Relaxed structures from a DFT study of In on Si's site at the single Shockley stacking fault (3,1) on (0001) in SiC (P63mc); 4H polytype

They can include metastable forms, forms that only their symmetry keeps from distorting, and reference structures, such as a clean host or a free molecule. Many lattices were held, and may come from another functional. Learned potentials proposed many of the starting structures, and made any amorphous part.

A periodic cell with the fault and a point defect at one site (144 C, 1 In and 143 Si atoms, charge -1), relaxed in r2SCAN:
288
Lattice="9.2277 -5.3276 0 0 10.6552 0 -1.538 -0.8879 30.2142" pbc="T T T"
Si 4.613 -2.663 0.001
Si 7.689 -2.663 0.001
Si 0 0.001 0.001
Si 3.076 0.001 0.001
Si 6.151 0.001 0.001
Si 1.538 2.665 0.001
Si 4.613 2.665 0.001
Si 7.689 2.665 0.001
Si -0.001 5.328 0.001
Si 3.075 5.328 0.001
Si 6.151 5.328 0.001
Si 1.538 7.992 0.001
C 4.613 -2.664 1.892
C 7.689 -2.664 1.892
C 0 0 1.892
C 3.075 0 1.892
C 6.151 0 1.892
C 1.538 2.664 1.892
C 4.613 2.664 1.892
C 7.689 2.664 1.892
C -0.001 5.328 1.892
C 3.075 5.327 1.892
C 6.151 5.328 1.892
C 1.537 7.992 1.892
Si 7.689 -4.44 2.516
Si 3.075 -1.776 2.517
Si 6.151 -1.776 2.516
Si 1.537 0.888 2.517
Si 4.613 0.888 2.517
Si 7.689 0.888 2.516
Si -0.001 3.552 2.517
Si 3.075 3.552 2.517
Si 6.151 3.552 2.517
Si 1.537 6.215 2.516
Si 4.613 6.215 2.516
Si -0.001 8.88 2.516
C 7.689 -4.441 4.398
C 3.074 -1.776 4.399
C 6.15 -1.776 4.398
C 1.536 0.887 4.4
C 4.612 0.887 4.4
C 7.688 0.887 4.399
C -0.001 3.551 4.399
C 3.074 3.551 4.4
C 6.15 3.551 4.399
C 1.537 6.214 4.398
C 4.612 6.214 4.398
C -0.002 8.879 4.398
Si 6.15 -3.553 5.03
Si 1.536 -0.889 5.034
Si 4.612 -0.889 5.034
Si 7.689 -0.889 5.033
Si -0.002 1.775 5.034
Si 3.074 1.775 5.035
Si 6.15 1.775 5.034
Si 1.536 4.439 5.034
Si 4.612 4.439 5.034
Si 7.688 4.438 5.033
Si -0.002 7.103 5.03
Si 3.074 7.103 5.033
C 6.15 -3.553 6.914
C 1.536 -0.889 6.921
C 4.613 -0.889 6.921
C 7.689 -0.89 6.92
C -0.002 1.774 6.921
C 3.074 1.774 6.922
C 6.15 1.774 6.921
C 1.537 4.439 6.921
C 4.612 4.438 6.921
C 7.688 4.438 6.92
C -0.002 7.102 6.914
C 3.075 7.103 6.92
Si 7.686 -4.441 7.546
Si 6.151 -1.78 7.546
Si 7.691 0.887 7.546
Si 1.535 6.216 7.546
Si 4.614 6.216 7.546
Si -0.002 8.876 7.546
Si 3.075 -1.777 7.551
Si 1.537 0.887 7.552
Si 4.613 0.887 7.552
Si -0.001 3.55 7.551
Si 3.075 3.551 7.552
Si 6.15 3.55 7.551
C 7.684 -4.441 9.424
C 3.076 -1.776 9.431
C 6.154 -1.782 9.424
C 1.535 0.885 9.432
C 4.616 0.885 9.432
C 7.695 0.887 9.424
C 0.001 3.55 9.431
C 6.15 3.55 9.432
C 3.076 3.553 9.432
C 1.535 6.219 9.423
C 4.617 6.219 9.424
C -0.003 8.873 9.424
Si 4.615 -2.662 10.067
Si 7.691 -2.668 10.068
Si -0.011 -0.008 10.055
Si 3.076 -0.001 10.073
Si 6.163 -0.008 10.056
Si 1.538 2.662 10.073
Si 4.613 2.662 10.073
Si 7.688 2.66 10.068
Si 0.003 5.326 10.067
Si 3.076 5.339 10.056
Si 6.148 5.326 10.068
Si 1.536 7.993 10.068
C -0.024 -0.016 11.925
C 6.178 -0.015 11.925
C 3.077 5.355 11.925
C 4.618 -2.657 11.956
C 7.696 -2.672 11.956
C 3.077 0.002 11.96
C 1.541 2.661 11.96
C 4.612 2.661 11.96
C 7.685 2.656 11.957
C 0.01 5.325 11.956
C 6.144 5.325 11.957
C 1.536 7.998 11.956
Si 7.683 -4.449 12.586
Si 3.077 -1.769 12.59
Si 6.163 -1.779 12.586
Si 1.507 0.868 12.572
Si 4.647 0.868 12.572
Si 7.698 0.879 12.586
Si 0.007 3.547 12.59
Si 6.146 3.547 12.59
Si 3.077 3.588 12.572
Si 1.542 6.225 12.586
Si 4.612 6.225 12.586
Si -0.01 8.876 12.586
C 1.349 0.777 14.396
C 4.807 0.777 14.396
C 3.078 3.772 14.396
C 7.656 -4.452 14.475
C 3.078 -1.766 14.476
C 6.181 -1.802 14.475
C 7.728 0.876 14.475
C 0.011 3.546 14.476
C 6.145 3.546 14.477
C 1.532 6.251 14.475
C 4.624 6.251 14.475
C -0.026 8.853 14.475
Si 6.154 -3.552 15.099
Si 1.506 -0.906 15.088
Si 4.649 -0.906 15.088
Si 7.703 -0.895 15.099
Si -0.03 1.755 15.089
In 3.078 1.776 15.107
Si 6.185 1.755 15.088
Si 7.68 4.432 15.099
Si 1.542 4.477 15.088
Si 4.614 4.477 15.088
Si 0.002 7.103 15.099
Si 3.078 7.116 15.099
C 6.154 -3.552 16.995
C 1.541 -0.887 16.994
C 4.616 -0.887 16.994
C 7.693 -0.889 16.995
C 0.004 1.775 16.994
C 6.153 1.775 16.994
C 1.542 4.439 16.994
C 4.615 4.439 16.994
C 7.691 4.439 16.996
C 0.002 7.103 16.996
C 3.078 7.105 16.995
C 3.078 1.776 17.238
Si 4.617 -2.661 17.62
Si 7.694 -2.666 17.62
Si 0.004 0.001 17.621
Si 6.152 0.001 17.621
Si 7.69 2.662 17.62
Si 0.005 5.327 17.62
Si 3.078 5.325 17.621
Si 6.151 5.327 17.62
Si 1.54 7.994 17.62
Si 3.078 -0.004 17.662
Si 1.536 2.666 17.662
Si 4.62 2.666 17.662
C 4.616 -2.666 19.522
C 7.689 -2.663 19.522
C 0.004 0.002 19.526
C 6.151 0.002 19.525
C 7.694 2.665 19.522
C 0 5.33 19.522
C 3.078 5.326 19.525
C 6.156 5.33 19.522
C 1.539 7.989 19.522
C 3.078 -0.024 19.558
C 1.519 2.676 19.558
C 4.637 2.676 19.558
Si 6.154 -3.551 20.144
Si 7.69 -0.887 20.145
Si 3.078 1.776 20.141
Si 7.693 4.441 20.145
Si 0.002 7.104 20.144
Si 3.078 7.102 20.145
Si 1.538 -0.894 20.158
Si 4.617 -0.894 20.158
Si -0.005 1.778 20.158
Si 6.16 1.778 20.158
Si 1.535 4.445 20.158
Si 4.62 4.445 20.158
C 6.152 -3.551 22.045
C 7.692 -0.888 22.046
C 3.077 1.776 22.047
C 7.689 4.439 22.046
C 0.001 7.104 22.045
C 3.077 7.106 22.046
C 1.534 -0.89 22.054
C 4.619 -0.89 22.054
C -0.004 1.773 22.054
C 6.157 1.773 22.055
C 1.539 4.445 22.054
C 4.614 4.446 22.054
Si 4.615 -2.664 22.666
Si 7.689 -2.664 22.666
Si -0.002 -0.001 22.669
Si 3.076 0.001 22.664
Si 6.155 -0.001 22.669
Si 1.539 2.664 22.663
Si 4.614 2.664 22.663
Si 7.692 2.664 22.666
Si 0 5.329 22.666
Si 3.076 5.332 22.669
Si 6.153 5.329 22.666
Si 1.538 7.991 22.666
C 4.614 -2.664 24.558
C 7.689 -2.663 24.558
C -0.001 0 24.559
C 3.076 0 24.556
C 6.153 0 24.559
C 1.538 2.665 24.556
C 4.614 2.665 24.556
C 7.691 2.665 24.558
C -0.001 5.329 24.558
C 3.076 5.329 24.559
C 6.153 5.329 24.558
C 1.538 7.991 24.558
Si 7.69 -4.439 25.184
Si 3.076 -1.775 25.182
Si 6.152 -1.775 25.184
Si 1.538 0.889 25.182
Si 4.614 0.889 25.182
Si 7.69 0.889 25.184
Si 0 3.553 25.182
Si 3.076 3.552 25.182
Si 6.152 3.553 25.182
Si 1.538 6.216 25.184
Si 4.614 6.216 25.184
Si 0 8.88 25.184
C 7.69 -4.439 27.079
C 3.076 -1.775 27.078
C 6.151 -1.775 27.079
C 1.538 0.889 27.078
C 4.614 0.889 27.078
C 7.69 0.889 27.079
C 0 3.553 27.078
C 3.076 3.553 27.078
C 6.152 3.553 27.078
C 1.538 6.216 27.079
C 4.614 6.216 27.079
C 0 8.88 27.079
Si 4.613 -2.663 27.699
Si 7.69 -2.663 27.699
Si 0 0.001 27.698
Si 3.076 0.001 27.698
Si 6.151 0.001 27.699
Si 1.538 2.665 27.698
Si 4.614 2.665 27.698
Si 7.69 2.665 27.699
Si 0 5.328 27.699
Si 3.076 5.328 27.698
Si 6.152 5.328 27.699
Si 1.538 7.992 27.699
C 4.613 -2.663 29.586
C 7.69 -2.663 29.586
C 0 0.001 29.586
C 3.076 0.001 29.585
C 6.151 0.001 29.586
C 1.538 2.665 29.585
C 4.614 2.665 29.585
C 7.689 2.665 29.586
C 0 5.328 29.586
C 3.076 5.328 29.586
C 6.152 5.328 29.586
C 1.538 7.992 29.586

A periodic cell with the fault and a point defect at one site (144 C, 1 In and 143 Si atoms, charge -1), relaxed in r2SCAN:
288
Lattice="9.2277 -5.3276 0 0 10.6552 0 -1.538 -0.8879 30.2142" pbc="T T T"
Si 4.614 -2.665 0.003
Si 7.69 -2.665 0.002
Si 0 -0.001 0.002
Si 3.076 -0.001 0.002
Si 6.152 -0.001 0.003
Si 1.538 2.663 0.002
Si 4.614 2.663 0.002
Si 7.69 2.663 0.003
Si 0 5.326 0.003
Si 3.076 5.326 0.003
Si 6.152 5.326 0.003
Si 1.538 7.99 0.002
C 4.614 -2.665 1.896
C 7.69 -2.665 1.895
C 0.001 -0.001 1.895
C 3.077 -0.001 1.895
C 6.152 -0.001 1.896
C 1.539 2.663 1.895
C 4.615 2.663 1.896
C 7.691 2.663 1.896
C 0.001 5.326 1.896
C 3.077 5.327 1.896
C 6.153 5.327 1.896
C 1.539 7.99 1.896
Si 7.691 -4.441 2.518
Si 3.076 -1.777 2.518
Si 6.152 -1.777 2.518
Si 1.539 0.887 2.518
Si 4.614 0.887 2.518
Si 7.69 0.887 2.518
Si 0.001 3.55 2.518
Si 3.077 3.55 2.518
Si 6.153 3.551 2.518
Si 1.539 6.214 2.518
Si 4.615 6.214 2.518
Si 0.001 8.878 2.518
C 7.69 -4.441 4.403
C 3.076 -1.777 4.402
C 6.152 -1.777 4.403
C 1.538 0.887 4.403
C 4.614 0.887 4.403
C 7.69 0.887 4.403
C 0.001 3.55 4.402
C 3.076 3.55 4.402
C 6.152 3.551 4.403
C 1.538 6.215 4.403
C 4.615 6.214 4.403
C 0.001 8.878 4.403
Si 6.152 -3.553 5.035
Si 1.538 -0.889 5.035
Si 4.614 -0.889 5.034
Si 7.69 -0.889 5.034
Si 0 1.775 5.035
Si 3.076 1.775 5.035
Si 6.152 1.775 5.034
Si 1.538 4.439 5.034
Si 4.614 4.438 5.034
Si 7.69 4.439 5.035
Si 0 7.102 5.035
Si 3.077 7.102 5.034
C 6.152 -3.553 6.924
C 1.538 -0.889 6.924
C 4.614 -0.89 6.923
C 7.69 -0.889 6.923
C 0 1.775 6.924
C 3.076 1.775 6.924
C 6.151 1.775 6.923
C 1.537 4.439 6.923
C 4.614 4.438 6.923
C 7.689 4.439 6.924
C 0 7.103 6.924
C 3.076 7.103 6.923
Si 6.153 -1.776 7.55
Si 4.614 0.886 7.55
Si 7.689 0.887 7.55
Si 3.075 3.551 7.55
Si 1.539 6.215 7.55
Si 4.614 6.214 7.55
Si 7.69 -4.441 7.551
Si 3.076 -1.777 7.551
Si 1.538 0.887 7.551
Si 0 3.551 7.551
Si 6.151 3.551 7.551
Si 0 8.879 7.551
C 7.69 -4.44 9.432
C 3.077 -1.777 9.432
C 6.154 -1.775 9.43
C 1.538 0.887 9.432
C 4.614 0.886 9.43
C 7.689 0.888 9.43
C 0 3.553 9.432
C 3.075 3.552 9.43
C 6.151 3.551 9.432
C 1.54 6.216 9.43
C 4.614 6.213 9.43
C 0 8.879 9.432
Si 4.618 -2.666 10.064
Si 7.69 -2.664 10.068
Si 0 0 10.071
Si 3.076 0 10.068
Si 6.152 0 10.069
Si 1.538 2.663 10.068
Si 4.611 2.661 10.064
Si 7.69 2.664 10.068
Si 0.001 5.332 10.064
Si 3.076 5.327 10.069
Si 6.152 5.327 10.068
Si 1.538 7.991 10.068
C 4.624 -2.669 11.946
C 4.606 2.659 11.947
C 0.001 5.338 11.947
C 7.693 -2.663 11.953
C 0.001 0 11.957
C 3.076 -0.002 11.953
C 6.153 0 11.958
C 1.537 2.664 11.953
C 7.69 2.666 11.953
C 3.077 5.328 11.958
C 6.154 5.326 11.953
C 1.54 7.993 11.953
Si 7.692 -4.44 12.591
Si 3.088 -1.782 12.573
Si 6.157 -1.778 12.587
Si 1.538 0.888 12.591
Si 4.611 0.886 12.587
Si 7.691 0.893 12.587
Si 3.073 3.55 12.587
Si 6.141 3.545 12.573
Si 0.001 3.565 12.573
Si 1.539 6.22 12.587
Si 4.619 6.213 12.587
Si 0.001 8.88 12.591
C 3.101 -1.789 14.437
C 6.13 3.538 14.437
C 0.001 3.579 14.437
C 7.694 -4.441 14.471
C 6.161 -1.778 14.47
C 1.537 0.887 14.471
C 4.609 0.882 14.469
C 7.689 0.896 14.47
C 3.069 3.55 14.47
C 1.542 6.224 14.469
C 4.621 6.21 14.47
C 0.001 8.882 14.471
Si 6.16 -3.556 15.105
Si 1.571 -0.906 15.086
Si 4.622 -0.895 15.099
Si 7.694 -0.878 15.099
Si 0.001 1.813 15.086
Si 3.07 1.772 15.105
Si 6.143 1.774 15.099
Si 1.536 4.45 15.099
Si 4.608 4.432 15.099
Si 7.66 4.422 15.086
Si 0.002 7.112 15.105
Si 3.087 7.102 15.099
C 1.73 -0.998 16.909
C 0.001 1.996 16.909
C 7.5 4.33 16.908
C 6.164 -3.558 16.992
C 4.652 -0.899 16.988
C 7.683 -0.85 16.988
C 3.066 1.77 16.991
C 6.124 1.75 16.988
C 4.578 4.428 16.987
C 1.547 4.477 16.988
C 0.001 7.116 16.992
C 3.105 7.078 16.988
Si 4.628 -2.671 17.616
Si 7.696 -2.624 17.607
In 0.001 0 17.625
Si 3.108 -0.024 17.606
Si 6.153 0 17.616
Si 7.654 2.649 17.607
Si 1.534 2.703 17.607
Si 4.602 2.657 17.616
Si 0.001 5.343 17.617
Si 3.077 5.328 17.616
Si 6.121 5.303 17.607
Si 1.576 7.977 17.607
C 4.617 -2.666 19.518
C 7.695 -2.663 19.516
C 3.075 -0.005 19.516
C 6.152 0 19.517
C 1.534 2.665 19.516
C 4.612 2.662 19.517
C 7.687 2.667 19.516
C 0.001 5.33 19.518
C 3.076 5.327 19.517
C 6.154 5.323 19.516
C 1.542 7.995 19.516
C 0.001 0 19.757
Si 6.158 -3.555 20.138
Si 4.614 -0.888 20.142
Si 7.691 -0.889 20.142
Si 3.071 1.772 20.138
Si 6.153 1.776 20.141
Si 1.538 4.439 20.142
Si 4.615 4.439 20.141
Si 0.001 7.11 20.138
Si 3.076 7.104 20.142
Si 1.543 -0.89 20.186
Si 0.001 1.78 20.187
Si 7.686 4.437 20.186
C 6.155 -3.555 22.044
C 4.617 -0.89 22.044
C 7.689 -0.886 22.044
C 3.072 1.773 22.044
C 6.149 1.773 22.044
C 1.538 4.442 22.044
C 4.61 4.437 22.044
C 0 7.107 22.045
C 3.079 7.1 22.044
C 1.558 -0.9 22.081
C 0 1.798 22.081
C 7.67 4.427 22.081
Si 4.616 -2.666 22.66
Si 7.688 -2.659 22.674
Si 0 -0.001 22.66
Si 3.082 -0.003 22.673
Si 6.152 -0.001 22.661
Si 1.539 2.669 22.674
Si 4.611 2.661 22.66
Si 7.685 2.658 22.673
Si 0 5.33 22.66
Si 3.076 5.327 22.661
Si 6.145 5.325 22.673
Si 1.543 7.986 22.673
C 4.613 -2.665 24.556
C 7.685 -2.662 24.565
C 0 -0.001 24.56
C 3.08 0.001 24.564
C 6.151 -0.001 24.557
C 1.542 2.665 24.565
C 4.614 2.663 24.556
C 7.689 2.657 24.564
C -0.001 5.325 24.556
C 3.075 5.326 24.557
C 6.147 5.329 24.565
C 1.537 7.985 24.565
Si 7.689 -4.441 25.183
Si 3.075 -1.777 25.183
Si 6.149 -1.776 25.185
Si 1.538 0.887 25.183
Si 4.616 0.888 25.185
Si 7.69 0.884 25.185
Si 0 3.55 25.183
Si 3.078 3.552 25.185
Si 6.152 3.551 25.183
Si 1.537 6.211 25.185
Si 4.611 6.216 25.185
Si 0 8.878 25.183
C 7.689 -4.441 27.081
C 3.076 -1.777 27.081
C 6.15 -1.777 27.082
C 1.538 0.887 27.081
C 4.615 0.888 27.082
C 7.69 0.885 27.082
C 0 3.55 27.081
C 3.078 3.551 27.082
C 6.152 3.55 27.081
C 1.538 6.212 27.082
C 4.612 6.215 27.082
C 0 8.877 27.081
Si 4.613 -2.665 27.701
Si 7.689 -2.665 27.699
Si 0 -0.002 27.699
Si 3.076 -0.001 27.699
Si 6.152 -0.001 27.701
Si 1.539 2.662 27.699
Si 4.615 2.663 27.7
Si 7.69 2.662 27.699
Si 0 5.325 27.701
Si 3.076 5.326 27.701
Si 6.151 5.327 27.699
Si 1.538 7.989 27.699
C 4.614 -2.665 29.59
C 7.69 -2.665 29.589
C 0 -0.001 29.588
C 3.077 -0.001 29.589
C 6.152 -0.001 29.59
C 1.539 2.663 29.589
C 4.614 2.663 29.589
C 7.69 2.662 29.589
C 0 5.326 29.59
C 3.076 5.326 29.59
C 6.152 5.326 29.589
C 1.538 7.99 29.588

A periodic cell with the fault and a point defect at one site (144 C, 1 In and 143 Si atoms, charge -1), relaxed in r2SCAN:
288
Lattice="9.2277 -5.3276 0 0 10.6552 0 -1.538 -0.8879 30.2142" pbc="T T T"
Si 4.614 -2.663 -0.001
Si 7.69 -2.663 -0.001
Si 0.001 0.001 0
Si 3.077 0.001 0
Si 6.152 0.001 -0.001
Si 1.539 2.665 0
Si 4.614 2.665 -0.001
Si 7.691 2.665 -0.001
Si 0.001 5.328 -0.001
Si 3.077 5.328 -0.001
Si 6.153 5.329 -0.001
Si 1.539 7.992 -0.001
C 4.614 -2.663 1.887
C 7.69 -2.663 1.888
C 0 0.001 1.889
C 3.076 0 1.889
C 6.152 0.001 1.888
C 1.538 2.664 1.889
C 4.614 2.664 1.888
C 7.69 2.665 1.887
C 0 5.328 1.888
C 3.076 5.328 1.888
C 6.153 5.328 1.888
C 1.538 7.992 1.888
Si 7.69 -4.439 2.516
Si 3.076 -1.776 2.516
Si 6.151 -1.775 2.514
Si 1.538 0.888 2.516
Si 4.614 0.888 2.516
Si 7.69 0.888 2.513
Si 0 3.552 2.516
Si 3.076 3.552 2.516
Si 6.152 3.552 2.514
Si 1.538 6.215 2.514
Si 4.614 6.216 2.513
Si 0 8.88 2.516
C 7.689 -4.44 4.397
C 3.074 -1.777 4.397
C 6.15 -1.776 4.393
C 1.537 0.887 4.397
C 4.613 0.888 4.397
C 7.689 0.887 4.393
C -0.002 3.551 4.396
C 3.075 3.551 4.397
C 6.152 3.552 4.393
C 1.537 6.214 4.393
C 4.613 6.215 4.392
C -0.001 8.878 4.396
Si 6.149 -3.551 5.029
Si 1.537 -0.888 5.034
Si 4.613 -0.889 5.032
Si 7.686 -0.888 5.029
Si 0 1.775 5.034
Si 3.074 1.775 5.034
Si 6.152 1.777 5.029
Si 1.537 4.439 5.031
Si 4.615 4.44 5.029
Si 7.688 4.439 5.032
Si -0.001 7.101 5.029
Si 3.074 7.101 5.029
C 6.147 -3.55 6.913
C 1.536 -0.889 6.92
C 4.612 -0.889 6.917
C 7.684 -0.887 6.913
C -0.001 1.775 6.92
C 3.074 1.775 6.92
C 6.154 1.778 6.913
C 1.536 4.438 6.917
C 4.617 4.44 6.913
C 7.689 4.439 6.917
C -0.001 7.098 6.913
C 3.074 7.098 6.913
Si 7.683 -4.437 7.543
Si 3.074 -1.783 7.543
Si 6.148 -1.776 7.55
Si 4.618 0.89 7.543
Si 7.688 0.887 7.547
Si -0.007 3.554 7.543
Si 3.08 3.554 7.543
Si 6.153 3.552 7.55
Si 1.537 6.212 7.55
Si 4.613 6.215 7.547
Si -0.001 8.872 7.543
Si 1.537 0.887 7.565
C 7.675 -4.435 9.414
C 3.077 -1.791 9.414
C 6.149 -1.776 9.433
C 4.627 0.892 9.413
C 7.689 0.887 9.426
C -0.012 3.56 9.414
C 3.086 3.56 9.413
C 6.152 3.552 9.433
C 1.537 6.213 9.433
C 4.613 6.214 9.426
C -0.003 8.864 9.414
C 1.537 0.887 9.453
Si 4.615 -2.67 10.07
Si 7.691 -2.666 10.063
Si -0.032 -0.019 10.054
Si 3.107 -0.019 10.054
Si 6.156 0 10.07
Si 1.537 2.699 10.054
Si 4.611 2.662 10.063
Si 7.687 2.658 10.07
Si -0.004 5.331 10.07
Si 3.078 5.331 10.07
Si 6.146 5.328 10.07
Si 1.537 7.993 10.063
C -0.195 -0.113 11.88
C 3.27 -0.113 11.881
C 1.538 2.887 11.881
C 4.638 -2.693 11.964
C 7.697 -2.669 11.958
C 6.188 -0.008 11.963
C 7.665 2.635 11.964
C 4.605 2.658 11.958
C 6.115 5.319 11.964
C -0.012 5.362 11.964
C 3.087 5.362 11.963
C 1.538 8 11.958
Si 7.658 -4.459 12.573
Si 3.107 -1.794 12.573
Si 6.161 -1.782 12.581
In 1.537 0.887 12.604
Si 4.645 0.869 12.573
Si 7.689 0.887 12.589
Si 6.142 3.546 12.581
Si 0 3.587 12.573
Si 3.075 3.587 12.573
Si 1.538 6.225 12.581
Si 4.613 6.215 12.589
Si -0.032 8.861 12.573
C 7.691 -4.44 14.48
C 3.075 -1.776 14.48
C 6.153 -1.777 14.479
C 4.613 0.888 14.48
C 7.69 0.887 14.486
C 0 3.55 14.48
C 3.076 3.55 14.48
C 6.151 3.551 14.479
C 1.538 6.216 14.479
C 4.614 6.215 14.486
C 0.001 8.879 14.48
C 1.538 0.887 14.73
Si 6.154 -3.553 15.102
Si 1.538 -0.893 15.146
Si 4.612 -0.887 15.099
Si 7.692 -0.89 15.102
Si -0.004 1.778 15.146
Si 3.08 1.777 15.146
Si 6.15 1.775 15.102
Si 1.538 4.437 15.099
Si 4.613 4.437 15.102
Si 7.692 4.44 15.099
Si 0.001 7.105 15.102
Si 3.075 7.105 15.102
C 6.151 -3.549 17
C 1.539 -0.912 17.038
C 4.613 -0.888 16.998
C 7.687 -0.888 17.001
C -0.02 1.787 17.038
C 3.097 1.787 17.038
C 6.154 1.778 17.001
C 1.539 4.438 16.998
C 4.618 4.44 17
C 7.692 4.44 16.999
C 0.002 7.1 17.001
C 3.075 7.1 17
Si 4.612 -2.664 17.623
Si 7.681 -2.659 17.642
Si 0 -0.001 17.634
Si 3.077 0 17.634
Si 6.151 0.002 17.623
Si 1.539 2.664 17.634
Si 4.624 2.669 17.641
Si 7.693 2.663 17.623
Si -0.001 5.325 17.623
Si 3.078 5.325 17.623
Si 6.154 5.33 17.623
Si 1.539 7.98 17.641
C 4.612 -2.664 19.524
C 7.683 -2.66 19.536
C 0 -0.001 19.531
C 3.078 -0.001 19.531
C 6.151 0.002 19.524
C 1.539 2.665 19.531
C 4.622 2.668 19.536
C 7.693 2.664 19.524
C 0 5.326 19.524
C 3.078 5.326 19.524
C 6.154 5.329 19.524
C 1.538 7.983 19.536
Si 1.538 -0.891 20.15
Si 4.615 -0.888 20.149
Si -0.002 1.777 20.149
Si 3.079 1.777 20.15
Si 1.539 4.44 20.149
Si 7.69 4.439 20.149
Si 6.149 -3.551 20.151
Si 7.688 -0.886 20.151
Si 6.155 1.777 20.151
Si 4.617 4.441 20.151
Si 0 7.1 20.151
Si 3.077 7.1 20.151
C 6.151 -3.553 22.047
C 1.538 -0.889 22.046
C 4.615 -0.889 22.046
C 7.69 -0.887 22.047
C 0 1.776 22.046
C 3.077 1.776 22.046
C 6.153 1.775 22.047
C 1.538 4.441 22.046
C 4.614 4.441 22.047
C 7.689 4.439 22.046
C -0.001 7.102 22.047
C 3.077 7.102 22.047
Si 4.614 -2.664 22.666
Si 7.689 -2.664 22.664
Si 0 0 22.664
Si 3.076 0 22.664
Si 6.152 0 22.666
Si 1.538 2.664 22.664
Si 4.614 2.664 22.664
Si 7.69 2.663 22.666
Si 0 5.328 22.666
Si 3.076 5.328 22.666
Si 6.152 5.327 22.666
Si 1.538 7.991 22.664
C 4.614 -2.664 24.554
C 7.69 -2.664 24.553
C 0 0 24.553
C 3.076 0 24.553
C 6.152 0 24.554
C 1.538 2.664 24.553
C 4.614 2.664 24.553
C 7.69 2.664 24.554
C 0 5.328 24.554
C 3.076 5.328 24.554
C 6.152 5.328 24.554
C 1.538 7.991 24.553
Si 7.69 -4.439 25.181
Si 3.076 -1.776 25.181
Si 6.152 -1.776 25.182
Si 1.538 0.888 25.18
Si 4.614 0.888 25.181
Si 7.69 0.888 25.182
Si 0 3.552 25.181
Si 3.076 3.552 25.181
Si 6.152 3.552 25.182
Si 1.538 6.216 25.182
Si 4.614 6.216 25.182
Si 0 8.88 25.181
C 7.69 -4.439 27.074
C 3.076 -1.775 27.074
C 6.152 -1.775 27.075
C 1.538 0.889 27.074
C 4.614 0.889 27.074
C 7.69 0.889 27.074
C 0 3.552 27.074
C 3.076 3.552 27.074
C 6.152 3.552 27.075
C 1.538 6.216 27.075
C 4.614 6.216 27.074
C 0.001 8.88 27.074
Si 4.614 -2.663 27.697
Si 7.69 -2.663 27.697
Si 0.001 0.001 27.697
Si 3.076 0.001 27.697
Si 6.152 0.001 27.697
Si 1.538 2.664 27.697
Si 4.614 2.664 27.697
Si 7.69 2.665 27.697
Si 0.001 5.328 27.697
Si 3.076 5.328 27.697
Si 6.152 5.328 27.697
Si 1.538 7.992 27.697
C 4.615 -2.663 29.581
C 7.691 -2.663 29.582
C 0.001 0.001 29.582
C 3.076 0.001 29.582
C 6.153 0.001 29.582
C 1.539 2.665 29.582
C 4.615 2.665 29.582
C 7.691 2.665 29.582
C 0.001 5.329 29.582
C 3.077 5.328 29.581
C 6.153 5.329 29.582
C 1.539 7.993 29.582
